Relaxed structures from a DFT study of interstitial C inside the layer in free-standing monolayer 1T-PtSe2

They can include metastable forms and reference structures, such as a clean host or a free molecule. Learned potentials proposed many of the starting structures, and made any amorphous part.

A slab (CPt25Se50, charge -1, net moment 1 μB), relaxed in HSE06:
76
Lattice="18.4601 0 0 -9.23 15.9869 0 0 0 19" pbc="T T F"
Se 2.147 1.239 8.003
Se 16.313 1.24 8.003
Se 9.23 13.509 8.003
Pt 0 0.001 8.05
Se 0 4.24 8.303
Se 3.694 4.289 8.35
Se 7.363 10.644 8.35
Se -5.558 13.868 8.304
Se 5.558 13.868 8.303
Se 9.23 1.05 8.399
Se 5.558 1.052 8.354
Se 12.903 1.052 8.355
Se 7.404 4.274 8.369
Se 11.057 4.275 8.369
Se 14.77 4.288 8.354
Se 9.231 7.438 8.369
Se -1.85 7.456 8.377
Se 1.85 7.456 8.376
Se 5.526 7.468 8.396
Se 12.936 7.469 8.398
Se 11.098 10.648 8.353
Se -3.698 10.658 8.377
Se 0 10.659 8.372
Se 3.699 10.658 8.376
Se -1.848 13.862 8.378
Se 1.849 13.862 8.377
Pt 3.652 0.032 9.575
Pt 14.808 0.032 9.575
Pt 1.856 3.149 9.572
Pt 16.606 3.148 9.574
Pt 5.527 3.191 9.649
Pt 0 6.367 9.648
Pt 9.23 9.605 9.648
Pt -3.716 12.804 9.65
Pt 3.717 12.804 9.649
Pt 7.431 12.806 9.572
Pt 11.029 12.809 9.575
Pt 9.231 3.193 9.682
Pt 12.933 3.191 9.65
Pt -3.68 6.383 9.691
Pt 3.681 6.383 9.689
Pt 7.381 6.397 9.681
Pt 11.081 6.397 9.682
Pt -5.542 9.609 9.691
Pt -1.847 9.592 9.675
Pt 1.848 9.591 9.674
Pt 5.543 9.609 9.689
Pt 0 12.792 9.676
Pt -1.862 15.983 9.692
Pt 1.863 15.983 9.692
C 0 0.001 10.009
Se -0.001 1.872 10.782
Se -7.61 15.052 10.784
Se 7.609 15.053 10.782
Se 3.663 2.115 10.918
Se 14.8 2.114 10.92
Se 9.23 11.758 10.917
Se 7.369 2.135 10.973
Se 11.092 2.135 10.974
Se -1.809 5.265 10.961
Se 1.811 5.265 10.959
Se 5.533 5.314 10.971
Se 9.231 5.329 10.974
Se 12.928 5.314 10.974
Se -3.683 8.532 10.997
Se 0.001 8.504 10.964
Se 3.684 8.532 10.995
Se 7.395 8.539 10.971
Se 11.066 8.539 10.973
Se -1.865 11.735 10.965
Se 1.866 11.735 10.964
Se -5.576 11.787 10.961
Se 5.577 11.787 10.959
Se -3.765 14.922 10.962
Se 0 14.911 10.997
Se 3.766 14.922 10.961

A slab (CPt25Se50, charge -2), relaxed in HSE06:
76
Lattice="18.4601 0 0 -9.23 15.9869 0 0 0 19" pbc="T T F"
Se 16.706 1.651 7.591
Se 8.412 14.471 8.174
Se 14.72 4.328 8.269
Se 0.085 4.353 8.336
Se 12.998 0.992 8.398
Se 9.224 1.066 8.428
Se 11.067 4.266 8.407
Se 5.539 7.458 8.442
Se 9.228 7.473 8.443
Se 12.898 7.498 8.422
Se 7.365 10.673 8.428
Se 5.516 1.06 8.479
Se 3.698 4.248 8.452
Se 7.377 4.253 8.453
Se -1.839 7.5 8.456
Se 1.854 7.486 8.462
Se -3.686 10.672 8.55
Se -0.006 10.66 8.526
Se 3.655 10.66 8.502
Se 11.116 10.724 8.538
Se 1.851 13.832 8.483
Se 5.374 13.783 8.465
Se -1.856 13.854 8.493
Se 1.737 0.982 8.577
Se -5.538 13.815 8.593
C 16.668 0.138 8.729
Pt -1.834 3.288 9.472
Pt 12.961 3.179 9.634
Pt 11.088 0.001 9.723
Pt 1.82 3.196 9.732
Pt 9.241 3.197 9.733
Pt -3.696 6.404 9.695
Pt 0.007 6.41 9.74
Pt 3.694 6.389 9.748
Pt 7.387 6.396 9.743
Pt 11.076 6.402 9.727
Pt 9.227 9.628 9.742
Pt 7.272 12.817 9.716
Pt 7.378 0.003 9.772
Pt 5.53 3.193 9.77
Pt -5.515 9.591 9.826
Pt -1.846 9.591 9.822
Pt 1.834 9.582 9.814
Pt 5.532 9.585 9.752
Pt -0.005 12.787 9.811
Pt 3.635 12.763 9.846
Pt 11.059 12.816 9.793
Pt 5.614 15.863 9.753
Pt -5.559 15.975 9.823
Pt -3.669 12.773 9.871
Pt 9.134 15.966 9.963
Se 14.896 2.128 10.823
Se 11.131 2.141 10.989
Se -0.118 2.232 10.975
Se -1.859 5.288 10.978
Se 1.841 5.328 11.034
Se 9.238 5.328 11.036
Se 12.941 5.296 10.969
Se 7.382 8.527 11.041
Se 11.054 8.533 11.05
Se 9.187 11.81 10.965
Se 7.395 2.142 11.058
Se 3.657 2.158 11.076
Se 5.54 5.335 11.057
Se -3.682 8.48 11.093
Se -0.004 8.505 11.116
Se 3.704 8.506 11.073
Se -1.816 11.713 11.144
Se 5.548 11.675 11.097
Se -7.349 14.867 11.145
Se -3.679 14.938 11.112
Se 0.012 14.948 11.063
Se 3.623 14.939 11.106
Se 1.798 11.691 11.16
Se 7.296 14.808 11.218
Se -5.127 11.47 11.409

A slab (CPt25Se50, charge -2), relaxed in HSE06:
76
Lattice="18.4601 0 0 -9.23 15.9869 0 0 0 19" pbc="T T F"
Se 2.146 1.244 8.013
Se 16.307 1.244 8.014
Se 9.226 13.507 8.013
Pt 18.456 0.003 8.072
Se 5.566 1.059 8.329
Se 12.885 1.059 8.329
Se -0.005 4.238 8.307
Se 3.704 4.303 8.322
Se 7.417 4.285 8.34
Se 11.038 4.286 8.34
Se 14.756 4.299 8.33
Se 9.228 7.423 8.341
Se 7.356 10.628 8.321
Se 11.097 10.638 8.33
Se -5.568 13.873 8.309
Se 5.558 13.873 8.307
Se 9.225 1.052 8.374
Se -1.852 7.459 8.367
Se 1.842 7.458 8.365
Se 5.522 7.47 8.37
Se 12.933 7.472 8.375
Se -3.702 10.663 8.368
Se -0.005 10.661 8.359
Se 3.692 10.663 8.364
Se -1.856 13.862 8.367
Se 1.845 13.862 8.366
Pt 3.664 0.044 9.572
Pt 14.786 0.044 9.57
Pt 1.871 3.164 9.567
Pt 5.52 3.192 9.628
Pt 12.933 3.192 9.631
Pt 16.586 3.16 9.571
Pt -0.004 6.369 9.643
Pt 9.226 9.611 9.628
Pt -3.722 12.807 9.645
Pt 3.712 12.806 9.642
Pt 7.426 12.786 9.566
Pt 11.024 12.793 9.572
Pt 7.362 -0.002 9.677
Pt 9.228 3.194 9.659
Pt -3.684 6.385 9.678
Pt 3.676 6.385 9.674
Pt 7.376 6.4 9.657
Pt 11.078 6.399 9.66
Pt -5.547 9.613 9.678
Pt -1.852 9.595 9.665
Pt 1.843 9.594 9.663
Pt 5.538 9.612 9.674
Pt -0.005 12.794 9.665
Pt 1.859 15.985 9.677
C 18.455 0.004 10.047
Se -0.005 1.874 10.783
Se -7.619 15.058 10.789
Se 7.606 15.056 10.784
Se 3.663 2.121 10.917
Se 14.794 2.117 10.921
Se 5.53 5.318 10.948
Se 9.227 5.331 10.948
Se 7.39 8.54 10.948
Se 9.225 11.756 10.917
Se 7.367 2.139 10.951
Se 11.087 2.137 10.953
Se -1.815 5.272 10.955
Se 1.809 5.273 10.952
Se 12.923 5.317 10.953
Se -3.687 8.535 10.987
Se -0.004 8.51 10.955
Se 3.679 8.535 10.982
Se 11.062 8.539 10.951
Se -1.868 11.737 10.957
Se 1.858 11.736 10.955
Se -5.577 11.786 10.957
Se 5.568 11.785 10.952
Se -3.765 14.925 10.957
Se -0.005 14.913 10.986
Se 3.757 14.923 10.954

A slab (CPt25Se50, charge +2), relaxed in rev-vdW-DF2:
76
Lattice="18.5935 0 0 -9.2967 16.1024 0 0 0 19" pbc="T T F"
Se 2.257 1.099 7.93
Se 16.33 1.105 7.922
Se 9.3 13.858 7.962
Pt -0.006 0.231 8.136
Se -0.001 4.228 8.186
Se 7.427 10.811 8.24
Se 11.168 10.811 8.242
Se 3.719 4.26 8.262
Se 7.447 4.284 8.3
Se 11.145 4.285 8.3
Se 14.873 4.262 8.262
Se -1.854 7.506 8.271
Se 1.853 7.506 8.271
Se 5.56 7.536 8.283
Se 9.296 7.541 8.255
Se 13.033 7.536 8.284
Se 0 10.739 8.349
Se -3.7 10.76 8.311
Se 3.7 10.761 8.309
Se -5.542 13.993 8.263
Se 5.543 13.995 8.261
Se 5.628 1.025 8.363
Se 9.296 1.033 8.411
Se 12.963 1.026 8.361
Se -1.842 13.954 8.402
Se 1.841 13.955 8.4
Pt 1.865 3.118 9.504
Pt 16.727 3.119 9.503
Pt 9.297 9.712 9.549
Pt -7.486 12.987 9.51
Pt 7.488 12.989 9.508
Pt 3.718 0.013 9.621
Pt 14.874 0.015 9.618
Pt 5.589 3.216 9.621
Pt 13.003 3.217 9.62
Pt 0 6.383 9.558
Pt 3.714 6.415 9.588
Pt 14.879 6.415 9.589
Pt 7.439 6.461 9.593
Pt 11.154 6.462 9.594
Pt -1.864 9.639 9.637
Pt 1.864 9.639 9.636
Pt -5.593 9.697 9.595
Pt 5.593 9.698 9.592
Pt 9.296 3.225 9.661
Pt -3.731 12.889 9.663
Pt 0 12.861 9.721
Pt 3.732 12.89 9.661
Pt -1.857 16.09 9.741
Pt 1.857 16.09 9.74
C -0.001 0.048 10.13
Se -0.001 1.93 10.841
Se 3.707 2.156 10.933
Se 14.884 2.157 10.932
Se -1.843 5.26 10.867
Se 1.843 5.26 10.866
Se 5.585 5.373 10.921
Se 9.296 5.405 10.928
Se 13.008 5.373 10.922
Se 0 8.511 10.929
Se -3.751 8.565 10.921
Se 3.751 8.566 10.919
Se 7.464 8.625 10.894
Se 11.128 8.625 10.895
Se -5.671 11.87 10.911
Se 5.672 11.871 10.908
Se 9.296 11.881 10.854
Se -7.635 15.168 10.862
Se 7.635 15.17 10.86
Se 7.429 2.181 11.007
Se 11.164 2.181 11.006
Se -1.894 11.774 11
Se 1.895 11.775 10.999
Se -3.783 15.017 11.036
Se 3.784 15.018 11.033
Se 0 15.006 11.078

A slab (CPt25Se50, charge +1, net moment 1 μB), relaxed in rev-vdW-DF2:
76
Lattice="18.5935 0 0 -9.2967 16.1024 0 0 0 19" pbc="T T F"
Se 2.234 1.176 7.94
Se 16.357 1.178 7.939
Se 9.297 13.757 7.972
Pt -0.002 0.177 8.07
Se 0 4.246 8.226
Se 3.718 4.289 8.304
Se 7.446 4.291 8.334
Se 11.147 4.291 8.334
Se 14.875 4.289 8.305
Se -1.86 7.508 8.315
Se 1.859 7.508 8.315
Se 5.563 7.531 8.339
Se 9.297 7.528 8.312
Se 13.031 7.531 8.339
Se -3.712 10.747 8.339
Se 3.712 10.747 8.338
Se 7.422 10.775 8.295
Se 11.172 10.775 8.296
Se -5.561 13.977 8.269
Se 5.561 13.978 8.269
Se 5.617 1.039 8.359
Se 9.297 1.043 8.408
Se 12.976 1.039 8.358
Se 0 10.738 8.357
Se -1.85 13.958 8.388
Se 1.85 13.958 8.388
Pt 1.863 3.14 9.535
Pt 16.73 3.141 9.536
Pt 7.485 12.957 9.54
Pt 11.108 12.957 9.541
Pt 3.699 0.014 9.599
Pt 14.894 0.015 9.598
Pt 5.584 3.217 9.643
Pt 13.009 3.217 9.643
Pt 0 6.397 9.602
Pt 3.712 6.422 9.644
Pt 14.881 6.423 9.645
Pt 7.437 6.454 9.646
Pt 11.156 6.454 9.646
Pt -5.589 9.689 9.649
Pt 5.589 9.689 9.648
Pt 9.297 9.692 9.608
Pt 9.297 3.221 9.682
Pt -1.862 9.649 9.661
Pt 1.862 9.649 9.661
Pt -3.736 12.891 9.661
Pt 0 12.871 9.708
Pt 3.736 12.891 9.661
Pt -1.864 16.093 9.728
Pt 1.864 16.093 9.728
C 0 0.045 10.039
Se 0 1.922 10.819
Se -7.641 15.167 10.82
Se 7.641 15.167 10.82
Se 3.701 2.143 10.935
Se 14.892 2.143 10.935
Se -1.831 5.276 10.923
Se 1.831 5.276 10.923
Se 5.649 11.876 10.949
Se 9.297 11.867 10.895
Se 7.426 2.167 11.014
Se 11.167 2.167 11.014
Se 5.58 5.363 10.967
Se 9.297 5.388 10.973
Se 13.013 5.363 10.967
Se 0 8.533 10.961
Se -3.731 8.578 10.975
Se 3.732 8.578 10.974
Se 7.457 8.614 10.954
Se 11.136 8.614 10.954
Se -1.887 11.794 11.002
Se 1.887 11.794 11.002
Se -5.649 11.876 10.95
Se -3.79 15.022 11.018
Se 3.79 15.022 11.018
Se 0 15.01 11.061

A slab (CPt25Se50), relaxed in rev-vdW-DF2:
76
Lattice="18.5935 0 0 -9.2967 16.1024 0 0 0 19" pbc="T T F"
Pt 0.001 0.002 8.029
Se 2.148 1.239 7.967
Se 16.445 1.24 7.968
Se 9.297 13.624 7.968
Se 0 4.275 8.279
Se -5.594 13.965 8.278
Se 5.594 13.965 8.279
Se 5.586 1.055 8.351
Se 9.297 1.055 8.394
Se 13.007 1.055 8.351
Se 3.706 4.31 8.352
Se 7.44 4.296 8.366
Se 11.154 4.295 8.366
Se 14.887 4.31 8.351
Se -1.864 7.51 8.366
Se 1.864 7.51 8.366
Se 5.562 7.524 8.395
Se 9.297 7.512 8.366
Se 13.031 7.524 8.394
Se -3.725 10.733 8.365
Se 0 10.735 8.364
Se 3.725 10.733 8.366
Se 7.417 10.738 8.352
Se 11.176 10.738 8.351
Se -1.861 13.961 8.365
Se 1.861 13.961 8.366
Pt 3.662 0.02 9.581
Pt 14.932 0.02 9.582
Pt 1.848 3.16 9.581
Pt 16.745 3.16 9.581
Pt 7.484 12.922 9.582
Pt 11.11 12.922 9.581
Pt 5.571 3.216 9.665
Pt 9.297 3.216 9.696
Pt 13.023 3.216 9.665
Pt -3.707 6.428 9.704
Pt 0 6.414 9.657
Pt 3.707 6.428 9.705
Pt 7.434 6.443 9.697
Pt 11.16 6.443 9.696
Pt -5.583 9.678 9.704
Pt -1.86 9.661 9.688
Pt 1.86 9.661 9.689
Pt 5.583 9.678 9.705
Pt 9.297 9.67 9.665
Pt -3.741 12.895 9.657
Pt 0 12.883 9.688
Pt 3.741 12.895 9.657
Pt -1.876 16.098 9.704
Pt 1.876 16.098 9.704
C 0 0.001 9.978
Se 0 1.904 10.805
Se -7.647 15.151 10.806
Se 7.648 15.151 10.805
Se 3.688 2.129 10.942
Se 14.906 2.129 10.942
Se 9.297 11.845 10.942
Se 7.421 2.151 11.012
Se 11.172 2.151 11.013
Se -1.819 5.298 10.994
Se 1.819 5.298 10.994
Se 5.573 5.351 11.013
Se 9.297 5.368 11.014
Se 13.02 5.351 11.013
Se -3.711 8.592 11.032
Se 0 8.562 10.999
Se 3.711 8.592 11.033
Se 7.449 8.6 11.013
Se 11.144 8.6 11.013
Se -1.881 11.821 10.999
Se 1.881 11.821 11
Se -5.618 11.879 10.994
Se 5.618 11.879 10.995
Se -3.798 15.028 10.994
Se 0 15.02 11.032
Se 3.798 15.029 10.994

A slab (CPt25Se50, charge -1, net moment 1 μB), relaxed in rev-vdW-DF2:
76
Lattice="18.5935 0 0 -9.2967 16.1024 0 0 0 19" pbc="T T F"
Se 16.861 1.656 7.665
Se 8.5 14.548 8.216
Se 14.846 4.367 8.341
Se 11.164 4.289 8.447
Se 0.092 4.38 8.4
Se 13.122 0.985 8.455
Se 5.556 1.072 8.514
Se 9.307 1.065 8.465
Se 3.72 4.279 8.51
Se 7.433 4.282 8.494
Se -1.847 7.548 8.502
Se 1.867 7.538 8.525
Se 5.573 7.51 8.499
Se 9.293 7.524 8.478
Se 13.004 7.555 8.468
Se 7.41 10.74 8.473
Se -3.715 10.75 8.538
Se 11.155 10.802 8.523
Se -1.866 13.946 8.535
Se 5.433 13.867 8.531
Se 1.75 0.996 8.623
Se 0 10.735 8.568
Se 3.684 10.731 8.568
Se 1.861 13.912 8.552
Se -5.594 13.955 8.574
C 16.815 0.134 8.816
Pt -1.837 3.303 9.569
Pt 13.068 3.193 9.708
Pt 7.442 0.004 9.825
Pt 1.837 3.217 9.816
Pt 5.576 3.216 9.837
Pt 9.318 3.214 9.792
Pt 3.72 6.432 9.832
Pt 7.444 6.436 9.81
Pt 11.161 6.44 9.782
Pt -3.724 6.452 9.771
Pt 0.004 6.457 9.824
Pt 5.572 9.647 9.836
Pt -5.581 9.678 9.841
Pt 9.287 9.687 9.801
Pt 7.35 12.894 9.798
Pt 5.68 15.968 9.841
Pt 1.886 16.098 9.79
Pt 3.707 0 9.88
Pt -1.868 9.665 9.869
Pt 1.845 9.651 9.895
Pt -7.404 12.887 9.906
Pt -3.719 12.882 9.883
Pt -0.009 12.881 9.882
Pt 3.673 12.851 9.934
Pt 9.228 16.058 10.056
Se 15.012 2.132 10.938
Se -0.109 2.222 11.086
Se 7.461 2.151 11.137
Se 11.221 2.15 11.073
Se -1.876 5.326 11.087
Se 13.031 5.329 11.062
Se 1.852 5.363 11.142
Se 9.315 5.36 11.116
Se 7.449 8.583 11.134
Se 11.136 8.592 11.121
Se 9.269 11.869 11.085
Se 3.695 2.163 11.172
Se 5.589 5.367 11.152
Se -3.728 8.567 11.165
Se -0.024 8.579 11.21
Se 3.727 8.565 11.182
Se -1.858 11.803 11.214
Se 5.602 11.754 11.205
Se -3.699 15.044 11.184
Se 0.017 15.061 11.152
Se 3.665 15.052 11.207
Se -5.459 11.732 11.267
Se 1.807 11.78 11.261
Se 7.373 14.892 11.335
Se -7.365 14.979 11.265

A slab (CPt25Se50, charge -2), relaxed in rev-vdW-DF2:
76
Lattice="18.5935 0 0 -9.2967 16.1024 0 0 0 19" pbc="T T F"
Se 2.148 1.24 7.995
Se 16.444 1.241 7.993
Se 9.297 13.622 7.994
Pt 18.591 0.001 8.078
Se 5.606 1.065 8.316
Se 12.988 1.064 8.316
Se 0 4.254 8.286
Se 3.725 4.323 8.316
Se 7.46 4.307 8.333
Se 11.132 4.308 8.33
Se 14.869 4.322 8.316
Se -1.86 7.505 8.342
Se 1.861 7.505 8.343
Se 9.297 7.488 8.332
Se -3.727 10.739 8.342
Se 0 10.735 8.331
Se 3.728 10.738 8.342
Se 7.416 10.715 8.315
Se 11.177 10.715 8.315
Se -5.612 13.975 8.285
Se -1.867 13.961 8.342
Se 1.867 13.961 8.342
Se 5.612 13.975 8.286
Se 9.296 1.056 8.352
Se 5.563 7.523 8.352
Se 13.031 7.524 8.351
Pt 3.687 0.038 9.581
Pt 14.907 0.039 9.581
Pt 1.877 3.174 9.582
Pt 5.562 3.212 9.643
Pt 13.031 3.212 9.642
Pt 16.716 3.174 9.581
Pt 0 6.41 9.642
Pt 9.297 9.679 9.642
Pt -3.745 12.897 9.641
Pt 3.745 12.897 9.641
Pt 7.487 12.89 9.581
Pt 11.108 12.891 9.581
Pt 9.297 3.211 9.666
Pt -3.705 6.428 9.68
Pt 3.705 6.428 9.682
Pt 7.429 6.446 9.666
Pt 11.164 6.445 9.665
Pt -5.583 9.68 9.68
Pt -1.861 9.661 9.659
Pt 1.861 9.661 9.66
Pt 5.583 9.68 9.681
Pt 0 12.884 9.659
Pt -1.878 16.097 9.681
Pt 1.878 16.097 9.681
C 0 0 10.08
Se -0.002 1.894 10.829
Se -7.659 15.156 10.829
Se 7.655 15.155 10.828
Se 3.69 2.129 10.956
Se 7.426 2.147 10.983
Se 11.168 2.148 10.982
Se 14.904 2.13 10.956
Se -1.818 5.305 10.983
Se 1.818 5.305 10.984
Se 5.573 5.356 10.983
Se 9.297 5.368 10.975
Se 13.021 5.357 10.982
Se -3.708 8.594 11.006
Se -0.001 8.568 10.973
Se 3.708 8.594 11.007
Se 7.445 8.598 10.983
Se 11.15 8.598 10.982
Se -1.877 11.819 10.973
Se 1.877 11.819 10.973
Se 9.298 11.842 10.955
Se -5.611 11.875 10.983
Se 5.612 11.875 10.983
Se -3.793 15.024 10.984
Se 0 15.017 11.007
Se 3.793 15.024 10.983
